Relaxed structures from a DFT study of Si vacancy in Ta2Si (I4/mcm)

They can include metastable forms and reference structures, such as a clean host or a free molecule. Learned potentials proposed many of the starting structures, and made any amorphous part.

A periodic cell (Si31Ta64), relaxed in r2SCAN:
95
Lattice="0 12.332 0 -12.332 0 0 -6.166 6.166 10.1026" pbc="T T T"
Ta -1.009 2.079 0.005
Ta -11.32 4.09 -0.001
Ta -8.245 5.156 0.005
Ta -2.074 5.154 -0.001
Ta -10.256 7.177 -0.001
Ta -4.086 7.175 0.005
Ta -1.011 8.24 0
Ta -11.322 10.252 0.005
Si -9.237 3.056 1.276
Si -3.109 3.072 1.276
Si -12.331 6.165 1.266
Si -6.165 6.166 1.262
Si -9.222 9.259 1.276
Si -3.092 9.274 1.276
Si -12.331 12.332 1.262
Si -6.165 12.331 1.299
Ta -11.329 2.077 2.527
Ta -13.348 4.085 2.524
Ta -7.16 4.085 2.523
Ta -10.251 5.149 2.524
Ta -4.088 5.163 2.527
Ta -8.243 7.167 2.527
Ta -2.079 7.182 2.524
Ta -11.315 8.246 2.524
Ta -5.17 8.247 2.524
Ta -13.333 10.254 2.527
Ta -10.251 11.337 2.524
Ta -2.08 13.326 2.524
Ta -5.198 2.027 2.567
Ta -7.134 10.303 2.567
Ta -4.136 11.362 2.566
Ta -8.193 13.3 2.567
Si -9.234 3.068 3.788
Si -3.097 3.068 3.788
Si -12.331 6.165 3.788
Si -6.165 6.166 3.788
Si -9.234 9.263 3.788
Si -3.096 9.262 3.788
Si -12.331 12.332 3.788
Ta -8.243 5.163 5.049
Ta -4.088 7.167 5.049
Ta -11.329 10.254 5.049
Ta -5.196 10.302 5.01
Ta -8.193 11.363 5.009
Ta -4.137 13.301 5.01
Ta -13.333 14.409 5.049
Ta -7.133 14.359 5.009
Ta -11.314 4.085 5.052
Ta -5.17 4.085 5.052
Ta -14.411 5.149 5.052
Ta -10.25 7.183 5.052
Ta -13.347 8.246 5.052
Ta -7.16 8.246 5.052
Ta -14.412 11.336 5.052
Ta -10.251 13.326 5.052
Si -12.331 6.165 6.31
Si -6.165 6.166 6.314
Si -15.44 9.259 6.301
Si -9.238 9.275 6.3
Si -12.331 12.332 6.314
Si -6.165 12.331 6.277
Si -15.425 15.389 6.3
Si -9.222 15.404 6.3
Ta -16.418 5.156 7.571
Ta -10.256 5.154 7.577
Ta -14.406 7.177 7.577
Ta -8.245 7.175 7.571
Ta -11.32 8.24 7.577
Ta -5.164 8.244 7.581
Ta -13.34 10.252 7.571
Ta -7.169 10.256 7.577
Ta -16.422 11.327 7.577
Ta -10.252 11.331 7.581
Ta -14.41 13.332 7.58
Ta -8.24 13.335 7.577
Ta -11.321 14.411 7.571
Ta -5.161 14.406 7.577
Ta -13.343 16.422 7.577
Ta -7.166 16.419 7.581
Si -12.331 6.165 8.843
Si -6.165 6.166 8.839
Si -15.412 9.25 8.839
Si -9.246 9.247 8.839
Si -12.331 12.332 8.839
Si -6.165 12.331 8.835
Si -15.416 15.416 8.839
Si -9.25 15.413 8.839
Ta -16.418 7.166 10.098
Ta -10.256 7.169 10.101
Ta -13.335 8.24 10.101
Ta -11.33 10.253 10.098
Ta -13.332 14.41 10.098
Ta -11.327 16.422 10.101
Ta -14.406 17.494 10.101
Ta -8.244 17.497 10.098

A periodic cell (Si31Ta64), relaxed in r2SCAN:
95
Lattice="0 12.332 0 -12.332 0 0 -6.166 6.166 10.1026" pbc="T T T"
Ta -10.247 1.011 0.025
Ta -4.081 1.011 0.009
Ta -7.166 2.069 0.012
Ta -8.235 5.156 0.013
Ta -11.322 10.253 0.016
Ta -8.224 11.332 0.012
Si -12.325 6.164 1.243
Si -9.231 3.069 1.306
Si -3.084 3.101 1.254
Si -6.146 6.172 1.252
Si -9.236 9.251 1.266
Si -3.095 9.277 1.253
Si -12.334 12.332 1.263
Si -6.155 12.33 1.321
Ta -11.327 2.085 2.53
Ta -5.155 2.064 2.532
Ta -13.319 4.085 2.501
Ta -7.158 4.096 2.52
Ta -10.249 5.142 2.526
Ta -4.038 5.218 2.474
Ta -8.247 7.142 2.489
Ta -2.057 7.199 2.513
Ta -11.342 8.226 2.507
Ta -5.167 8.263 2.509
Ta -13.347 10.235 2.506
Ta -10.258 11.321 2.53
Ta -8.181 13.33 2.548
Ta -2.107 13.332 2.489
Ta -7.152 10.268 2.553
Ta -4.14 11.362 2.573
Si -9.293 9.17 3.742
Si -12.412 12.286 3.746
Si -3.037 3.089 3.755
Si -12.323 6.143 3.785
Si -6.171 6.206 3.765
Si -3.097 9.26 3.779
Si -9.201 3.059 3.93
Ta -4.899 4.348 5.049
Ta -14.384 5.166 5.05
Ta -10.254 7.125 5.047
Ta -4.081 7.194 5.048
Ta -13.347 8.232 5.049
Ta -7.19 8.253 5.049
Ta -11.35 10.23 5.049
Ta -5.194 10.295 5.02
Ta -8.253 11.037 5.048
Ta -10.546 13.321 5.049
Ta -4.081 13.319 5.009
Ta -13.327 14.388 5.049
Ta -6.636 14.941 5.048
Ta -11.285 4.053 5.079
Ta -8.258 5.166 5.089
Ta -14.454 11.325 5.052
Si -8.222 13.363 5.053
Si -6.187 12.377 6.171
Si -12.319 6.15 6.319
Si -6.158 6.211 6.343
Si -15.436 9.255 6.314
Si -15.374 15.408 6.333
Si -9.292 9.169 6.351
Si -12.411 12.286 6.357
Ta -10.217 5.107 7.525
Ta -11.311 14.427 7.545
Ta -16.361 5.21 7.624
Ta -8.247 7.141 7.609
Ta -14.379 7.19 7.586
Ta -11.343 8.233 7.592
Ta -5.161 8.261 7.598
Ta -13.353 10.236 7.592
Ta -7.162 10.252 7.569
Ta -16.436 11.329 7.573
Ta -10.259 11.321 7.568
Ta -14.438 13.332 7.61
Ta -8.246 13.393 7.555
Ta -5.151 14.421 7.58
Ta -13.316 16.412 7.59
Ta -7.183 16.424 7.565
Si -12.301 6.152 8.845
Si -6.147 6.163 8.844
Si -9.247 9.246 8.835
Si -12.329 12.343 8.832
Si -6.175 12.347 8.795
Si -15.407 15.434 8.847
Si -9.248 15.423 8.776
Si -15.414 9.252 8.857
Ta -7.167 8.246 10.101
Ta -17.483 10.261 10.101
Ta -11.326 10.257 10.082
Ta -8.235 11.333 10.074
Ta -16.422 13.344 10.086
Ta -10.248 13.354 10.086
Ta -13.329 14.417 10.1
Ta -7.178 14.412 10.087
Ta -11.324 16.421 10.1
Ta -8.237 17.497 10.089
